Relaxed point defects in Hf5CN4 (R-3m)

Each is one defect in a periodic cell, named by the atoms that it adds and removes. Nearby atoms may have rearranged, and its site needn't be the most stable one. Unless it was free, the lattice is the bulk crystal's, which may come from another functional.

One interstitial S atom (C7Hf35N28S), relaxed in r2SCAN with the lattice free:
71
Lattice="-1.6239 -8.4397 -0.0002 6.4995 -5.6272 -0.0001 -8.1257 23.4451 13.2165" pbc="T T T"
Hf 3.318 -5.63 0.047
Hf 1.697 -2.815 0.049
Hf 3.313 -11.249 0.085
Hf 1.677 -8.422 0.055
Hf 4.926 -8.448 0.068
Hf 0.067 -5.615 0.056
Hf 0.073 0.025 0.072
N 0.058 -7.502 1.379
N 3.32 -7.494 1.387
N -1.541 -4.679 1.377
N 1.687 -4.674 1.38
N 4.933 -4.696 1.375
N 0.064 -1.868 1.359
N 3.299 -1.858 1.376
Hf 1.682 -6.561 2.639
Hf -3.191 -3.755 2.643
Hf 3.322 -3.749 2.645
Hf 0.063 1.896 2.644
Hf 0.055 -3.732 2.668
Hf -1.553 -0.92 2.664
Hf 1.693 -0.945 2.667
N -1.559 -2.811 3.913
N 1.693 -2.804 3.916
N -3.187 0.006 3.917
N 0.057 0.006 3.914
N 3.319 0.013 3.921
N -1.561 2.82 3.916
N 1.69 2.81 3.919
Hf 0.069 -1.865 5.32
Hf -1.545 0.949 5.31
Hf 1.643 0.931 5.272
Hf -4.81 0.987 5.259
Hf -3.191 3.749 5.3
Hf 0.063 3.753 5.306
Hf -1.527 6.545 5.258
C -3.197 7.504 6.41
C -3.18 1.914 6.607
C 0.058 1.88 6.631
C -4.836 4.674 6.609
C -1.559 4.693 6.617
C 1.709 4.68 6.606
C 0.073 7.517 6.618
Hf 0.144 5.606 7.843
N -3.159 7.51 7.818
Hf -1.555 2.837 7.943
Hf -3.253 5.482 7.871
Hf -4.912 8.488 7.943
Hf -1.44 8.584 7.879
Hf -6.417 5.629 7.962
Hf -3.202 11.233 7.959
N -1.566 12.201 9.349
S -1.499 6.535 9.427
N -6.425 9.372 9.361
N 0.057 9.386 9.354
N -4.792 12.207 9.368
N -4.912 6.528 9.465
N -3.213 9.503 9.472
Hf -3.324 7.596 10.739
Hf -1.561 10.316 10.68
Hf -4.84 10.369 10.668
Hf -3.161 13.129 10.676
Hf -4.841 15.949 10.676
Hf -6.298 13.209 10.803
Hf -6.439 18.606 10.801
N -6.435 11.261 11.985
N -3.196 11.257 11.967
N -8.082 14.071 11.972
N -4.745 14.102 12.006
N -1.572 14.096 11.972
N -6.445 16.823 12.018
N -3.217 16.917 11.989
